Relaxed surfaces of BN (F-43m)

Miller indices refer to the conventional cell with roughly a = 3.6 Å. A slab's termination, or an adsorbate's site, needn't be the most stable one. Unless it was free, the lattice is the bulk crystal's, which may come from another functional.

A (110) slab (16 B and 16 N atoms), relaxed in r2SCAN+rVV10 with the first 8 atoms held:
32
Lattice="2.5504 0 0 0 3.6069 0 0 0 32.3083" pbc="T T F"
B 0 0 14.241
N 1.275 0.902 14.241
B 1.275 1.803 15.517
N 0 2.705 15.517
B 0 0 16.792
N 1.275 0.902 16.792
B 1.275 1.803 18.067
N 0 2.705 18.067
N 1.275 0.845 6.59
B 0 0.182 6.801
B 1.275 1.811 7.808
N 0 2.687 7.833
N 1.275 0.903 9.142
B 0 0.005 9.154
B 1.275 1.8 10.412
N 0 2.702 10.414
B 0 0 11.692
N 1.275 0.901 11.692
B 1.275 1.803 12.966
N 0 2.705 12.966
N 1.275 0.901 19.342
B 0 3.606 19.342
B 1.275 1.803 20.617
N 0 2.705 20.616
N 1.275 0.899 21.894
B 0 3.604 21.896
B 1.275 1.808 23.155
N 0 2.707 23.166
B 0 0.008 24.5
N 1.275 0.884 24.475
B 1.275 1.986 25.507
N 0 2.649 25.718

A (110) slab (32 B and 32 N atoms), relaxed in r2SCAN+rVV10 with the first 20 atoms held:
64
Lattice="2.5504 0 0 0 7.2137 0 0 0 33.5835" pbc="T T F"
B 0 0 14.241
N 1.275 0.902 14.241
B 0 3.607 14.241
N 1.275 4.509 14.241
B 1.275 1.803 15.517
N 0 2.705 15.517
B 1.275 5.41 15.517
N 0 6.312 15.517
B 0 0 16.792
N 1.275 0.902 16.792
B 0 3.607 16.792
N 1.275 4.509 16.792
B 1.275 1.803 18.067
N 0 2.705 18.067
B 1.275 5.41 18.067
N 0 6.312 18.067
B 0 0 19.342
N 1.275 0.902 19.342
B 0 3.607 19.342
N 1.275 4.509 19.342
N 1.275 0.87 6.579
B 0 0.187 6.736
B 1.275 2.174 7.317
N 0 6.053 7.407
N 0 2.788 7.696
B 1.275 5.495 7.867
B 0 3.609 8.97
N 1.275 4.54 9.035
N 1.275 0.822 9.259
B 0 0.153 9.428
B 1.275 1.844 10.384
N 0 2.732 10.358
B 1.275 5.388 10.4
N 0 6.263 10.426
B 0 0.014 11.73
N 1.275 0.916 11.716
B 0 3.601 11.657
N 1.275 4.496 11.67
B 1.275 1.811 12.971
N 0 2.71 12.959
B 1.275 5.401 12.959
N 0 6.305 12.969
B 1.275 1.795 20.625
N 0 2.698 20.615
B 1.275 5.418 20.613
N 0 6.317 20.624
N 1.275 0.89 21.914
B 0 3.621 21.854
N 1.275 4.523 21.867
B 0 7.208 21.926
B 1.275 1.781 23.183
N 0 2.656 23.157
B 1.275 5.451 23.199
N 0 6.338 23.225
B 0 3.76 24.156
N 1.275 4.429 24.325
N 1.275 0.933 24.549
B 0 0.002 24.613
B 1.275 1.889 25.717
N 0 6.394 25.887
N 0 2.446 26.177
B 1.275 5.781 26.266
B 0 3.794 26.848
N 1.275 4.477 27.004
